Relaxed structures: In0.875Ga0.125As/In0.5Al0.5As0.25P0.75 on In0.625Al0.375As(001)

Each layer is strained to the substrate's lattice, and an alloy is one quasirandom cell.

A superlattice of the two layers (Al14As29Ga3In31P19), relaxed in r2SCAN:
96
Lattice="8.3835 0 0 0 8.3835 0 0 0 34.8849" pbc="T T T"
In 8.368 4.21 0.667
Ga 4.199 4.254 0.718
In 4.194 8.32 0.693
In 8.364 8.361 0.651
As 2.076 0.006 2.227
As 2.176 4.193 2.152
As 6.199 4.221 2.169
As 6.293 8.364 2.244
In 2.109 2.117 3.791
In 6.268 2.118 3.755
In 2.096 6.271 3.763
In 6.281 6.273 3.797
As 0.004 6.28 5.344
As 4.181 6.289 5.346
As 4.21 2.097 5.375
As 8.36 2.105 5.35
In 4.213 4.211 6.929
In 8.358 4.204 6.93
In 4.211 8.366 6.934
In 8.358 8.371 6.936
As 2.103 0.004 8.477
As 2.095 4.189 8.454
As 6.286 4.289 8.548
As 6.273 8.285 8.569
In 2.12 2.11 10.032
In 6.272 2.107 10.03
In 2.114 6.274 10.028
Ga 6.275 6.272 10.032
As 4.29 6.205 11.542
As 8.289 6.29 11.469
As 0.005 2.089 11.558
As 4.196 2.184 11.632
Ga 4.219 4.211 13.037
In 8.372 4.211 13.076
In 4.214 8.367 13.082
In 8.367 8.36 13.091
As 2.221 4.215 14.5
As 6.176 4.182 14.537
As 2.103 8.369 14.637
As 6.287 0.012 14.673
In 2.147 2.141 16.142
In 6.243 6.247 16.15
In 6.247 2.139 16.198
In 2.155 6.248 16.168
As 0.021 2.214 17.701
As 8.379 6.163 17.656
As 4.179 2.096 17.83
As 4.213 6.286 17.805
Al 8.38 4.215 19.134
In 8.381 8.357 19.109
Al 4.207 4.205 19.15
Al 4.205 8.367 19.161
P 6.297 4.194 20.429
P 2.099 4.292 20.369
P 2.205 8.282 20.473
P 6.191 8.378 20.515
Al 6.301 2.111 21.723
Al 6.265 6.267 21.739
In 2.105 2.126 21.782
Al 2.133 6.256 21.758
P 8.377 6.296 22.931
P 8.261 2.083 23.063
P 4.213 6.185 23.064
As 4.335 2.192 23.203
In 8.301 4.233 24.455
Al 4.278 4.278 24.523
In 8.34 8.338 24.495
In 4.23 8.3 24.568
As 2.182 4.201 25.827
P 2.069 8.377 25.943
P 6.199 4.319 25.956
P 6.313 8.27 26.067
In 2.084 2.094 27.398
In 6.288 2.132 27.375
In 2.077 6.291 27.409
Al 6.31 6.263 27.369
P 8.261 6.178 28.746
As 4.313 6.294 28.846
P 8.371 2.197 28.865
As 4.193 2.084 28.973
Al 8.343 4.23 30.141
Al 4.219 4.229 30.225
In 8.328 8.336 30.173
Al 4.226 8.339 30.259
P 2.071 4.321 31.371
P 6.302 4.202 31.501
P 2.18 8.254 31.499
P 6.184 8.37 31.642
In 2.079 2.134 32.754
Al 6.301 2.133 32.802
Al 2.11 6.246 32.81
Al 6.265 6.245 32.843
P 0.002 6.279 34.027
P 8.286 2.099 34.103
P 4.181 6.168 34.131
As 4.277 2.208 34.214
